Relaxed structures from a DFT study of a Si dangling bond (backed by three Si, a centre of the Pb family) near the interface of Si2N2O on Si(001)

They can include metastable forms and reference structures, such as a clean host or a free molecule. Learned potentials proposed many of the starting structures, and made any amorphous part.

A periodic cell (H7N50O25Si161, net moment 1 μB), relaxed in HSE06:
243
Lattice="11.5491 0 0 0 11.5491 0 -0.0578 0.2343 28.0609" pbc="T T T"
O 7.345 7.492 0.092
N 11.328 0.228 0.163
N 3.507 3.325 0.37
Si 9.505 3.912 0.726
Si 6.547 11.498 0.672
Si 1.381 0.33 0.891
Si 5.102 3.693 0.941
Si 5.885 7.635 0.858
Si 1.361 7.76 0.908
Si 9.705 0.102 0.977
Si 10.475 7.805 1.011
Si 2.082 4.016 1.143
Si 1.891 9.803 2.04
Si 5.819 1.808 2.123
Si 9.623 5.866 2.093
Si 5.96 9.651 2.092
Si 5.583 5.715 2.189
Si 9.531 2.06 2.252
Si 9.756 9.681 2.255
Si 1.673 2.081 2.413
Si 1.921 5.976 2.367
Si 3.895 9.759 3.376
Si 3.807 1.913 3.489
Si 7.64 5.814 3.452
Si 7.631 1.989 3.599
Si 11.474 5.773 3.603
Si 7.782 9.619 3.569
Si 0.09 9.747 3.619
Si 11.361 2.041 3.746
Si 3.825 5.93 3.694
Si 3.824 0.042 4.889
Si 3.831 3.879 4.869
Si 7.669 3.938 4.903
Si 7.678 7.705 4.915
Si 11.529 7.764 4.918
Si 3.862 7.899 4.916
Si 7.696 11.579 4.914
Si 11.509 0.074 5.015
Si 11.475 3.945 5.053
Si 1.921 0.071 6.298
Si 5.753 0.058 6.26
Si 1.927 3.893 6.273
Si 5.738 3.935 6.253
Si 9.539 3.936 6.341
Si 9.6 7.749 6.299
Si 1.919 7.786 6.273
Si 5.763 7.802 6.302
Si 9.575 11.593 6.337
Si 5.754 2.007 7.613
Si 1.934 5.827 7.612
Si 5.729 5.84 7.639
Si 1.917 1.996 7.654
Si 9.575 1.993 7.669
Si 9.581 5.84 7.693
Si 1.89 9.698 7.657
Si 5.755 9.721 7.669
Si 9.571 9.674 7.687
Si 3.84 2.021 8.997
Si 7.651 2.004 9.017
Si 11.524 1.999 8.998
Si 0.006 5.799 8.984
Si 3.816 5.817 9.016
Si 7.643 5.832 9.03
Si 3.818 9.714 9.023
Si 11.523 9.688 9.024
Si 7.653 9.718 9.058
Si -0.003 7.719 10.325
Si 3.809 7.754 10.334
Si 3.827 0.124 10.37
Si 7.653 0.116 10.411
Si 11.524 0.092 10.365
Si -0.013 3.897 10.401
Si 3.807 3.903 10.419
Si 7.654 3.9 10.415
Si 7.638 7.761 10.363
Si 9.609 7.721 11.641
Si 9.607 0.102 11.73
Si 1.902 0.161 11.728
Si 1.903 7.748 11.704
Si 5.707 7.733 11.703
Si 5.718 0.129 11.775
Si 1.884 3.895 11.82
Si 5.724 3.884 11.791
Si 9.604 3.89 11.767
Si 9.621 9.65 12.949
Si 1.9 9.736 12.955
Si 5.691 9.678 12.992
Si 5.724 5.826 13.102
Si 1.898 5.86 13.132
Si 9.565 5.853 13.067
Si 9.648 1.978 13.181
Si 1.875 1.994 13.266
Si 5.708 2.012 13.253
Si 7.666 9.549 14.209
Si 3.766 9.695 14.34
Si -0.004 9.808 14.282
Si 11.467 5.959 14.425
Si 7.72 1.946 14.524
Si 3.839 5.801 14.508
Si 7.651 5.794 14.452
Si 3.778 1.985 14.707
Si 11.503 2.026 14.701
Si 7.656 11.376 15.595
Si 3.769 7.803 15.722
Si 7.593 7.754 15.732
Si -0.029 7.981 15.673
Si 7.782 3.91 15.877
Si 11.502 4.149 15.906
Si 3.792 11.439 15.908
Si 11.44 11.478 15.94
Si 3.787 4.004 16.081
Si 9.549 8.227 16.911
Si 5.843 10.69 16.893
Si 1.848 7.862 17.087
Si 5.647 8.178 17.057
Si 5.879 3.672 17.22
Si 9.371 11.129 17.161
Si 9.648 4.442 17.309
Si 1.782 4.636 17.333
Si 1.83 11.1 17.265
O 9.323 1.023 17.994
N 1.682 6.298 18.03
N 1.907 9.442 17.983
N 9.104 9.6 18.045
N 6.092 2.198 18.25
O 5.326 7.263 18.423
O 1.504 3.495 18.497
Si 9.761 6.584 18.47
N 1.947 0.656 18.61
N 6.309 4.694 18.611
Si 6.161 0.502 18.718
N 8.26 7.169 19.096
Si 1.743 2.202 19.428
Si 5.507 5.976 19.416
Si 8.868 1.466 19.472
Si 6.661 3.266 19.486
Si 8.308 8.864 19.473
N 11.019 7.036 19.644
N 4.87 11.216 19.601
Si 3.328 0.339 19.712
Si 1.116 6.549 19.684
Si 1.666 9.449 19.687
N 7.509 0.495 19.861
N 8.275 3.033 19.931
H 7.902 6.698 19.921
O 6.828 9.405 19.93
N 3.386 2.047 19.969
N 4.118 5.13 19.992
O 0.091 9.646 20.033
N 2.112 7.903 20.338
O 10.134 1.174 20.439
N 2.538 10.619 20.608
Si 4.136 3.413 20.657
Si 10.851 8.395 20.718
Si 5.524 10.022 20.749
O 5.732 3.121 20.827
N 1.351 5.307 20.784
O 6.267 6.478 20.824
N 0.823 2.484 20.941
N 9.237 8.803 20.935
Si 3.009 5.472 21.236
N 4.737 8.601 21.432
Si 7.504 0.348 21.578
Si 10.857 2.068 21.586
Si 8.454 3.271 21.656
O 10.062 3.498 21.772
Si 1.356 3.896 21.791
Si 3.085 8.133 21.8
N 3.074 3.879 21.874
N 6.036 11.153 21.983
H 7.713 4.446 22.094
Si 5.911 7.455 22.102
O -0.032 8.178 22.185
Si 2.43 10.776 22.283
N 8.715 10.986 22.333
N 8.054 1.781 22.466
N 3.076 6.584 22.506
Si 8.688 9.302 22.474
N 7.174 8.479 22.736
O 3.623 11.717 22.735
O 1.089 11.438 22.836
N 2.586 9.253 22.984
Si 5.142 0.331 23.222
N 10.76 1.424 23.206
Si 9.145 0.725 23.397
N 5.17 2.041 23.387
H 6.043 2.546 23.405
N 0.808 4.262 23.434
N 5.388 6.395 23.467
H 6.795 8.812 23.621
Si 11.093 8.072 23.745
Si 0.819 1.094 23.885
O 7.949 6.052 23.869
N 9.735 9.134 23.907
N 2.199 2.139 23.961
Si 3.78 5.98 23.986
N 10.529 6.499 23.952
Si 3.87 2.613 24.301
N 3.495 4.324 24.442
Si 11.317 5.099 24.422
Si 6.53 5.982 24.619
Si 2.185 9.351 24.639
Si 1.89 3.694 24.679
Si 9.207 5.941 24.833
N 0.873 8.209 24.843
N 5.418 11.365 24.819
H 1.753 10.685 24.934
N 8.532 11.584 24.898
N 9.877 4.357 25.026
H 5.202 10.427 25.129
O 6.548 4.494 25.258
Si 9.211 10.049 25.271
O 0.566 0.718 25.444
N 3.207 6.801 25.398
O 3.438 9.307 25.742
O 6.44 7.142 25.763
N 0.694 5.514 25.86
Si 1.513 6.979 25.867
N 4.128 2.082 25.969
Si 5.425 0.989 26.067
N 6.871 1.967 26.141
O 8.092 9.202 26.105
O 8.908 6.69 26.244
N 9.799 1.746 26.327
N 1.639 3.236 26.342
O 10.414 10.5 26.274
Si 8.263 0.99 26.367
Si 10.979 0.483 26.538
Si 9.767 3.439 26.454
Si 6.884 3.629 26.612
Si 7.702 7.721 26.6
Si 3.54 7.952 26.649
Si 2.946 2.431 27.15
Si 0.805 4.415 27.258
N 8.38 3.885 27.375
N 1.981 7.665 27.389
O 5.455 11.68 27.46
O 5.798 4.219 27.609
N 10.794 3.992 27.7
O 4.703 8.021 27.731
H 10.01 8.173 27.661
O 2.408 1.014 27.795
N 8.145 0.297 28.002

A periodic cell (H7N50O25Si161, charge -1), relaxed in HSE06:
243
Lattice="11.5491 0 0 0 11.5491 0 -0.0578 0.2343 28.0609" pbc="T T T"
O 7.343 7.495 0.094
N 11.328 0.227 0.158
N 3.507 3.327 0.364
Si 9.507 3.909 0.725
Si 6.545 11.499 0.667
Si 1.379 0.334 0.886
Si 5.101 3.693 0.937
Si 5.88 7.638 0.856
Si 1.363 7.763 0.904
Si 9.705 0.102 0.971
Si 10.477 7.806 1.01
Si 2.082 4.018 1.137
Si 1.891 9.807 2.037
Si 5.819 1.809 2.121
Si 9.625 5.866 2.091
Si 5.959 9.653 2.09
Si 5.583 5.716 2.187
Si 9.532 2.06 2.25
Si 9.757 9.683 2.253
Si 1.673 2.084 2.409
Si 1.922 5.978 2.363
Si 3.894 9.762 3.375
Si 3.807 1.915 3.488
Si 7.642 5.816 3.45
Si 7.632 1.992 3.597
Si 11.476 5.776 3.602
Si 7.782 9.622 3.566
Si 0.091 9.75 3.617
Si 11.363 2.044 3.744
Si 3.825 5.932 3.692
Si 3.825 0.045 4.889
Si 3.832 3.882 4.869
Si 7.671 3.94 4.902
Si 7.68 7.708 4.913
Si 11.532 7.768 4.918
Si 3.863 7.902 4.916
Si 7.697 11.582 4.913
Si 11.511 0.078 5.014
Si 11.477 3.948 5.052
Si 1.923 0.074 6.299
Si 5.756 0.063 6.258
Si 1.928 3.896 6.274
Si 5.741 3.938 6.252
Si 9.541 3.939 6.341
Si 1.922 7.79 6.275
Si 5.766 7.806 6.302
Si 9.602 7.752 6.299
Si 9.577 11.597 6.337
Si 5.758 2.01 7.613
Si 1.936 5.829 7.614
Si 5.732 5.844 7.64
Si 1.919 1.999 7.656
Si 9.578 1.997 7.67
Si 9.584 5.844 7.694
Si 1.894 9.703 7.659
Si 5.759 9.727 7.668
Si 9.574 9.678 7.688
Si 3.844 2.025 8.998
Si 7.654 2.009 9.019
Si 11.526 2.004 9.002
Si 0.008 5.802 8.987
Si 3.819 5.82 9.018
Si 7.647 5.835 9.033
Si 3.824 9.723 9.023
Si 11.526 9.694 9.027
Si 7.656 9.723 9.059
Si 0 7.724 10.327
Si 3.816 7.761 10.329
Si 3.832 0.132 10.375
Si 7.658 0.121 10.414
Si 11.526 0.097 10.371
Si -0.011 3.901 10.406
Si 3.813 3.906 10.422
Si 7.66 3.904 10.421
Si 7.642 7.766 10.364
Si 9.611 7.722 11.645
Si 9.61 0.112 11.739
Si 1.906 0.171 11.733
Si 5.71 7.733 11.702
Si 1.913 7.754 11.699
Si 5.726 0.139 11.781
Si 1.891 3.899 11.821
Si 5.729 3.887 11.797
Si 9.609 3.895 11.776
Si 9.623 9.654 12.95
Si 1.9 9.741 12.954
Si 5.693 9.681 12.985
Si 5.744 5.83 13.108
Si 1.906 5.868 13.124
Si 9.57 5.859 13.078
Si 9.651 1.984 13.197
Si 1.872 2.002 13.277
Si 5.728 2.02 13.268
Si 7.664 9.545 14.207
Si 3.77 9.7 14.337
Si -0.002 9.813 14.285
Si 11.485 5.948 14.422
Si 3.847 5.803 14.499
Si 7.662 5.763 14.473
Si 7.733 1.98 14.559
Si 3.786 1.996 14.706
Si 11.504 2.061 14.721
Si 7.661 11.378 15.583
Si 7.603 7.745 15.723
Si 3.772 7.805 15.716
Si -0.031 7.977 15.664
Si 11.44 4.185 15.94
Si 3.795 11.446 15.906
Si 11.431 11.488 15.936
Si 7.905 3.928 15.95
Si 3.809 4.012 16.081
Si 9.554 8.194 16.915
Si 5.849 10.695 16.887
Si 5.655 8.179 17.048
Si 1.846 7.863 17.078
Si 5.928 3.679 17.202
Si 9.361 11.096 17.161
Si 1.774 4.641 17.306
Si 1.823 11.103 17.255
Si 9.732 4.188 17.56
O 9.298 0.974 17.998
N 1.698 6.305 18.022
N 1.903 9.446 17.977
N 9.101 9.573 18.041
N 6.092 2.203 18.255
Si 9.758 6.509 18.423
O 5.321 7.269 18.418
O 1.541 3.511 18.495
N 1.943 0.659 18.602
N 6.294 4.694 18.621
Si 6.17 0.509 18.716
N 8.266 7.139 19.079
Si 1.731 2.208 19.416
Si 5.496 5.981 19.409
Si 8.861 1.507 19.451
Si 6.629 3.271 19.505
Si 8.308 8.829 19.459
N 11.02 7.045 19.614
N 4.87 11.221 19.596
Si 3.325 0.344 19.701
Si 1.108 6.555 19.663
Si 1.661 9.451 19.68
N 7.51 0.506 19.86
H 7.91 6.657 19.896
O 6.831 9.394 19.923
N 3.367 2.046 19.978
N 8.218 3.031 19.996
N 4.101 5.143 19.991
O 0.091 9.652 20.043
N 2.114 7.907 20.332
O 10.112 1.198 20.438
Si 4.107 3.424 20.648
N 2.538 10.623 20.601
Si 10.848 8.382 20.696
Si 5.529 10.022 20.735
O 5.693 3.13 20.842
N 1.336 5.324 20.783
O 6.254 6.478 20.824
N 0.804 2.499 20.933
N 9.233 8.783 20.928
Si 2.993 5.484 21.232
N 4.735 8.607 21.431
Si 7.511 0.346 21.568
Si 10.839 2.084 21.581
Si 8.424 3.264 21.695
O 10.034 3.503 21.803
Si 1.337 3.911 21.775
Si 3.083 8.137 21.79
N 3.053 3.89 21.871
N 6.043 11.146 21.978
Si 5.908 7.459 22.095
H 7.681 4.424 22.168
O -0.037 8.165 22.173
Si 2.432 10.777 22.273
N 8.72 10.978 22.327
N 8.041 1.765 22.495
N 3.071 6.591 22.506
Si 8.69 9.294 22.46
N 7.172 8.479 22.733
O 3.626 11.71 22.742
O 1.092 11.436 22.833
N 2.582 9.255 22.977
Si 5.15 0.324 23.214
N 10.757 1.421 23.201
Si 9.144 0.715 23.394
N 5.174 2.033 23.392
H 6.042 2.546 23.37
N 0.803 4.264 23.436
N 5.385 6.399 23.469
H 6.78 8.84 23.601
Si 11.093 8.067 23.73
Si 0.815 1.093 23.874
O 7.947 6.064 23.876
N 9.736 9.127 23.902
N 2.201 2.134 23.958
Si 3.777 5.98 23.979
N 10.526 6.497 23.956
Si 3.872 2.61 24.292
N 3.497 4.321 24.435
Si 11.313 5.098 24.425
Si 6.527 5.986 24.618
Si 2.182 9.351 24.628
Si 1.892 3.687 24.663
Si 9.206 5.942 24.837
N 0.873 8.206 24.834
N 5.422 11.36 24.816
H 1.748 10.681 24.937
N 8.535 11.573 24.9
N 9.873 4.356 25.03
H 5.197 10.425 25.127
O 6.551 4.497 25.258
Si 9.216 10.039 25.266
O 0.564 0.72 25.438
N 3.204 6.791 25.401
O 3.44 9.301 25.73
O 6.436 7.139 25.771
N 0.678 5.524 25.871
Si 1.508 6.981 25.864
N 4.129 2.082 25.964
Si 5.426 0.988 26.057
N 6.873 1.965 26.139
O 8.099 9.196 26.108
N 9.797 1.742 26.326
N 1.641 3.243 26.333
O 8.906 6.683 26.253
O 10.42 10.493 26.272
Si 8.263 0.984 26.36
Si 10.979 0.479 26.531
Si 9.767 3.434 26.454
Si 6.885 3.627 26.608
Si 7.702 7.719 26.601
Si 3.538 7.95 26.641
Si 2.945 2.436 27.141
Si 0.803 4.417 27.253
N 8.38 3.88 27.377
N 1.978 7.672 27.385
O 5.454 11.683 27.456
O 5.8 4.217 27.607
N 10.796 3.982 27.701
O 4.697 8.023 27.73
H 10.011 8.174 27.66
O 2.405 1.02 27.789
N 8.144 0.295 27.999

A periodic cell (H16N100O50Si322), relaxed in HSE06:
488
Lattice="11.5491 11.5491 0 -11.5491 11.5491 0 -0.0578 0.2343 28.0609" pbc="T T T"
O -4.207 7.488 0.095
O 7.342 7.488 0.095
N -0.222 0.226 0.168
N -0.222 11.775 0.168
N -8.043 14.873 0.372
N 3.506 14.873 0.372
Si -2.044 3.91 0.73
Si -5.006 11.498 0.677
Si 6.543 11.498 0.677
Si -2.044 15.459 0.73
Si -5.667 7.633 0.861
Si 5.882 7.633 0.861
Si 1.361 7.76 0.91
Si -10.168 11.878 0.894
Si 1.381 11.878 0.894
Si -6.448 15.24 0.943
Si 5.101 15.24 0.943
Si 1.361 19.309 0.91
Si -1.075 7.805 1.015
Si -1.845 11.65 0.981
Si 9.704 11.65 0.981
Si -1.075 19.354 1.015
Si 2.081 4.016 1.145
Si 2.081 15.565 1.145
Si -9.655 9.803 2.042
Si 1.894 9.803 2.042
Si -1.926 5.865 2.097
Si -5.589 9.649 2.096
Si 5.96 9.649 2.096
Si -5.732 13.356 2.126
Si 5.817 13.356 2.126
Si -1.926 17.415 2.097
Si 5.585 5.713 2.194
Si 5.585 17.262 2.194
Si -2.017 2.06 2.256
Si -1.792 9.68 2.259
Si -2.017 13.609 2.256
Si -1.792 21.23 2.259
Si 1.674 2.081 2.415
Si 1.921 5.977 2.369
Si 1.674 13.63 2.415
Si 1.921 17.526 2.369
Si -7.652 9.759 3.378
Si 3.897 9.759 3.378
Si -3.907 5.814 3.455
Si -7.743 13.463 3.491
Si 3.806 13.463 3.491
Si -3.907 17.363 3.455
Si -0.073 5.774 3.606
Si -3.766 9.619 3.57
Si 7.783 9.619 3.57
Si 0.093 9.747 3.62
Si -3.918 13.54 3.599
Si 7.631 13.54 3.599
Si -0.073 17.323 3.606
Si 0.093 21.296 3.62
Si -0.185 2.041 3.748
Si 3.825 5.931 3.694
Si -0.185 13.59 3.748
Si 3.825 17.48 3.694
Si -3.876 3.938 4.904
Si -3.868 7.706 4.916
Si -0.016 7.765 4.92
Si -7.685 7.899 4.917
Si 3.864 7.899 4.917
Si -7.722 11.592 4.89
Si -3.85 11.581 4.914
Si 3.827 11.592 4.89
Si 7.699 11.581 4.914
Si -7.716 15.43 4.87
Si 3.833 15.43 4.87
Si -3.876 15.488 4.904
Si -3.868 19.255 4.916
Si -0.016 19.314 4.92
Si -0.035 0.075 5.016
Si -0.035 11.624 5.016
Si -0.07 3.945 5.054
Si -0.07 15.494 5.054
Si -2.005 3.937 6.341
Si 1.931 3.894 6.274
Si -5.782 7.804 6.301
Si -1.946 7.751 6.299
Si 1.923 7.786 6.274
Si 5.767 7.804 6.301
Si -9.624 11.62 6.299
Si -5.792 11.61 6.257
Si -1.97 11.595 6.336
Si 1.926 11.62 6.299
Si 5.757 11.61 6.257
Si 9.579 11.595 6.336
Si 1.931 15.443 6.274
Si -5.806 15.486 6.251
Si -2.005 15.486 6.341
Si 5.743 15.486 6.251
Si -1.946 19.3 6.299
Si 1.923 19.335 6.274
Si 1.939 5.827 7.613
Si 5.734 5.842 7.638
Si -5.788 13.559 7.611
Si 5.761 13.559 7.611
Si 1.939 17.376 7.613
Si 5.734 17.392 7.638
Si -1.963 5.842 7.692
Si -9.652 9.698 7.658
Si -5.788 9.725 7.665
Si -1.973 9.676 7.686
Si 1.897 9.698 7.658
Si 5.761 9.725 7.665
Si 9.576 9.676 7.686
Si -9.626 13.546 7.654
Si -1.967 13.544 7.668
Si 1.923 13.546 7.654
Si 9.582 13.544 7.668
Si -1.963 17.391 7.692
Si -0.019 2.001 8.997
Si -3.9 5.835 9.028
Si 0.01 5.801 8.982
Si 3.822 5.819 9.014
Si -7.721 9.716 9.02
Si -0.021 9.691 9.021
Si 3.828 9.716 9.02
Si -7.702 13.573 8.995
Si -3.892 13.555 9.014
Si -0.019 13.55 8.997
Si 3.847 13.573 8.995
Si 7.657 13.555 9.014
Si 0.01 17.35 8.982
Si -3.9 17.384 9.028
Si 3.822 17.368 9.014
Si -0.021 21.24 9.021
Si -3.892 9.722 9.054
Si 7.657 9.722 9.054
Si 0.005 7.722 10.322
Si 3.825 7.757 10.331
Si 0.005 19.271 10.322
Si 3.825 19.306 10.331
Si -0.018 0.094 10.363
Si -0.006 3.899 10.398
Si -3.905 7.766 10.359
Si 7.644 7.766 10.359
Si -0.018 11.643 10.363
Si -7.713 11.676 10.366
Si -3.89 11.668 10.408
Si 3.836 11.676 10.366
Si 7.659 11.668 10.408
Si -0.006 15.448 10.398
Si -7.733 15.455 10.416
Si -3.888 15.452 10.413
Si 3.816 15.455 10.416
Si 7.661 15.452 10.413
Si -1.935 7.729 11.634
Si -1.935 19.278 11.634
Si -5.829 7.729 11.706
Si 5.72 7.729 11.706
Si 1.917 7.76 11.692
Si -9.637 11.714 11.721
Si -1.935 11.655 11.726
Si 1.912 11.714 11.721
Si 9.614 11.655 11.726
Si 1.917 19.309 11.692
Si -1.938 3.893 11.762
Si 1.893 3.899 11.814
Si -5.822 11.678 11.772
Si 5.727 11.678 11.772
Si -5.817 15.433 11.79
Si -1.938 15.442 11.762
Si 1.893 15.448 11.814
Si 5.733 15.433 11.79
Si -1.923 9.655 12.945
Si -1.923 21.204 12.945
Si -9.643 9.743 12.951
Si -5.854 9.679 12.987
Si 1.906 9.743 12.951
Si 5.695 9.678 12.987
Si -1.974 5.86 13.057
Si 1.921 5.873 13.113
Si -5.805 17.369 13.111
Si -1.974 17.409 13.057
Si 1.921 17.422 13.113
Si 5.744 17.369 13.111
Si -1.894 1.982 13.176
Si -1.894 13.531 13.176
Si -9.662 13.545 13.26
Si 1.888 13.545 13.26
Si -5.83 13.561 13.252
Si 5.719 13.561 13.252
Si -3.88 9.545 14.202
Si 7.669 9.545 14.202
Si -7.777 9.698 14.337
Si 3.772 9.698 14.337
Si 0.001 9.828 14.277
Si 0.001 21.377 14.277
Si -0.056 5.994 14.387
Si -0.056 17.543 14.387
Si -3.875 5.781 14.462
Si 3.85 5.803 14.505
Si -3.819 13.49 14.522
Si 7.731 13.49 14.522
Si -3.875 17.33 14.462
Si 3.85 17.352 14.505
Si -0.034 2.04 14.688
Si -7.761 13.533 14.705
Si 3.788 13.533 14.705
Si -0.034 13.589 14.688
Si -3.891 11.368 15.59
Si 7.658 11.368 15.59
Si -3.948 7.753 15.727
Si 3.775 7.805 15.718
Si -0.021 8.001 15.665
Si -3.948 19.302 15.727
Si 3.775 19.354 15.718
Si -0.021 19.55 15.665
Si 0 4.192 15.847
Si 0 15.741 15.847
Si -3.738 3.894 15.895
Si -7.753 11.439 15.908
Si 3.796 11.439 15.908
Si -0.109 11.493 15.94
Si -3.738 15.443 15.895
Si -0.109 23.043 15.94
Si 3.806 4.003 16.079
Si 3.806 15.552 16.079
Si -1.995 8.229 16.905
Si -5.704 10.687 16.893
Si 5.845 10.687 16.893
Si -1.995 19.778 16.905
Si 1.852 7.866 17.082
Si -5.896 8.174 17.054
Si 5.653 8.174 17.054
Si 1.852 19.415 17.082
Si -2.183 11.123 17.161
Si 9.366 11.123 17.161
Si -5.655 15.215 17.226
Si 5.894 15.215 17.226
Si -1.823 4.431 17.306
Si 1.799 4.642 17.323
Si -9.719 11.103 17.261
Si 1.83 11.103 17.261
Si -1.823 15.98 17.306
Si 1.799 16.191 17.323
N 1.686 6.302 18.025
N 1.906 9.444 17.981
N -2.448 9.595 18.043
N 9.101 9.595 18.043
O -2.262 12.552 18.004
O 9.287 12.552 18.004
N 1.686 17.851 18.025
N 1.906 20.994 17.981
H -1.502 3.361 18.271
N -5.463 13.74 18.258
N 6.086 13.74 18.258
H -1.502 14.91 18.271
O -6.223 7.255 18.417
O 5.326 7.255 18.417
O 1.497 3.496 18.48
Si -1.779 6.59 18.457
O 1.497 15.045 18.48
Si -1.779 18.139 18.457
N -9.609 12.205 18.608
N 1.94 12.205 18.608
N -5.244 16.234 18.622
N 6.305 16.234 18.622
Si -5.392 12.043 18.724
Si 6.157 12.043 18.724
N -3.286 7.164 19.085
N -3.286 18.714 19.085
Si 1.732 2.206 19.42
Si 5.501 5.972 19.417
Si 1.732 13.755 19.42
Si 5.501 17.521 19.417
Si -3.245 8.858 19.471
Si 8.304 8.858 19.471
Si -2.7 13.006 19.485
Si 8.849 13.006 19.485
Si -4.908 14.806 19.503
Si 6.641 14.806 19.503
N -0.527 7.043 19.638
N -6.688 11.213 19.603
N 4.861 11.213 19.603
N -0.527 18.592 19.638
Si 1.117 6.553 19.679
Si 1.662 9.451 19.686
Si -8.23 11.89 19.712
Si 3.319 11.89 19.712
Si 1.117 18.102 19.679
Si 1.662 21 19.686
H -3.644 6.685 19.904
O -4.728 9.395 19.928
O 6.821 9.395 19.928
N -4.053 12.03 19.875
N 7.496 12.03 19.875
H -3.644 18.234 19.904
N 4.109 5.13 19.993
O 0.088 9.649 20.034
N -8.177 13.599 19.966
N 3.372 13.599 19.966
N -3.306 14.564 19.962
N 8.243 14.564 19.962
N 4.109 16.679 19.993
O 0.088 21.198 20.034
N 2.111 7.905 20.337
N 2.111 19.454 20.337
O -1.427 12.719 20.443
O 10.122 12.719 20.443
N -9.018 10.622 20.609
N 2.531 10.622 20.609
Si -0.7 8.396 20.717
Si -6.03 10.016 20.749
Si 5.519 10.016 20.749
Si -7.431 14.962 20.659
Si 4.119 14.962 20.659
Si -0.7 19.946 20.717
N 1.343 5.31 20.78
O -5.285 6.474 20.823
O -5.84 14.667 20.84
O 5.709 14.667 20.84
N 1.343 16.86 20.78
O -5.285 18.023 20.823
N 0.808 2.49 20.933
N -2.316 8.798 20.934
N 0.808 14.039 20.933
N -2.316 20.347 20.934
Si 3 5.473 21.238
Si 3 17.022 21.238
N -6.817 8.595 21.432
N 4.732 8.595 21.432
Si -0.703 2.067 21.587
Si -4.055 11.887 21.59
Si 7.494 11.887 21.59
Si -0.703 13.616 21.587
Si -3.114 3.26 21.676
Si -3.114 14.809 21.676
O -1.505 3.492 21.781
Si 1.343 3.899 21.786
Si 3.081 8.132 21.801
O -1.505 15.041 21.781
Si 1.343 15.448 21.786
Si 3.081 19.681 21.801
N 3.059 3.879 21.875
N 3.059 15.428 21.875
N -5.522 11.141 21.991
N 6.027 11.141 21.991
H -3.854 4.433 22.121
Si -5.642 7.45 22.102
Si 5.907 7.45 22.102
H -3.854 15.982 22.121
O -0.036 8.176 22.185
O -0.036 19.725 22.185
Si -9.125 10.774 22.284
Si 2.424 10.775 22.284
N -2.839 10.978 22.34
N 8.71 10.978 22.34
N 3.069 6.583 22.508
Si -2.864 9.294 22.476
Si 8.685 9.295 22.476
N -3.507 13.317 22.484
N 8.042 13.318 22.484
N 3.069 18.132 22.508
N -4.379 8.473 22.736
N 7.171 8.473 22.736
O -7.934 11.717 22.739
O 3.615 11.717 22.739
O -10.467 11.434 22.838
O 1.083 11.434 22.838
N -8.966 9.251 22.984
N 2.583 9.251 22.984
N -0.795 1.42 23.208
Si -6.415 11.874 23.227
Si 5.134 11.874 23.227
N -0.795 12.969 23.208
N 0.8 4.26 23.434
Si -2.409 12.267 23.404
Si 9.14 12.267 23.404
N -6.385 13.584 23.392
N 5.164 13.584 23.392
H -5.51 14.087 23.412
H 6.039 14.087 23.412
N 0.8 15.809 23.434
N -6.165 6.391 23.468
N 5.384 6.391 23.468
H -4.761 8.811 23.618
H 6.788 8.811 23.618
Si -0.459 8.069 23.746
Si -0.459 19.618 23.746
Si 0.813 1.091 23.887
O -3.604 6.052 23.872
N -1.817 9.129 23.91
Si 0.813 12.64 23.887
O -3.604 17.601 23.872
N -1.817 20.678 23.91
Si 3.776 5.977 23.987
N -1.024 6.496 23.954
N -9.355 13.685 23.963
N 2.194 13.685 23.963
Si 3.776 17.526 23.987
N -1.024 18.045 23.954
Si -7.684 14.158 24.303
Si 3.866 14.158 24.303
N 3.49 4.32 24.441
Si -0.237 5.096 24.424
N 3.49 15.869 24.441
Si -0.237 16.645 24.424
Si -5.023 5.979 24.62
Si 2.183 9.349 24.64
Si -5.023 17.528 24.62
Si 2.183 20.898 24.64
Si 1.885 3.691 24.677
Si 1.885 15.24 24.677
Si -2.346 5.938 24.836
N 0.871 8.206 24.843
N -6.137 11.361 24.824
N 5.412 11.361 24.824
Si -2.346 17.488 24.836
N 0.871 19.755 24.843
H -9.798 10.682 24.936
H 1.751 10.682 24.936
N -3.019 11.578 24.906
N 8.53 11.578 24.906
N -1.677 4.354 25.029
N -1.677 15.903 25.029
H -6.349 10.423 25.136
H 5.2 10.423 25.136
Si -2.34 10.043 25.276
Si 9.209 10.043 25.276
O -5.002 16.041 25.26
O 6.547 16.041 25.26
N 3.205 6.796 25.401
O -10.988 12.263 25.447
O 0.561 12.263 25.447
N 3.205 18.345 25.401
O -8.113 9.302 25.743
O 3.436 9.302 25.743
O -5.113 7.138 25.765
O 6.436 7.138 25.765
N 0.69 5.512 25.862
Si 1.511 6.977 25.869
N 0.69 17.061 25.862
Si 1.511 18.526 25.869
N -7.423 13.63 25.971
N 4.126 13.63 25.971
O -3.459 9.197 26.11
O 8.09 9.197 26.11
Si -6.127 12.536 26.07
Si 5.422 12.536 26.07
N -4.68 13.513 26.145
N 6.869 13.513 26.145
O -2.645 6.685 26.248
O -2.645 18.235 26.248
N 1.638 3.235 26.343
O -1.136 10.495 26.279
N -1.753 13.292 26.332
N 9.796 13.292 26.332
N 1.638 14.784 26.343
O -1.136 22.044 26.279
Si -3.288 12.536 26.373
Si 8.261 12.536 26.373
Si -1.784 3.436 26.458
Si -0.572 12.028 26.542
Si 10.977 12.028 26.542
Si -1.784 14.985 26.458
Si -3.851 7.717 26.603
Si -4.667 15.176 26.615
Si 6.882 15.176 26.615
Si -3.851 19.266 26.603
Si 3.538 7.949 26.65
Si 3.538 19.498 26.65
Si -8.606 13.98 27.152
Si 2.943 13.98 27.152
Si 0.804 4.414 27.259
Si 0.804 15.963 27.259
N -3.171 3.882 27.38
N 1.978 7.662 27.39
N -3.171 15.431 27.38
N 1.978 19.212 27.39
O -6.097 11.679 27.465
O 5.452 11.679 27.465
O -5.753 15.768 27.611
O 5.796 15.768 27.611
N -0.756 3.99 27.703
O -6.851 8.018 27.736
O 4.698 8.018 27.736
H -1.54 8.171 27.665
N -0.756 15.539 27.703
H -1.54 19.72 27.665
O -9.143 12.562 27.796
O 2.406 12.562 27.796
N -3.407 11.845 28.008
N 8.143 11.845 28.008
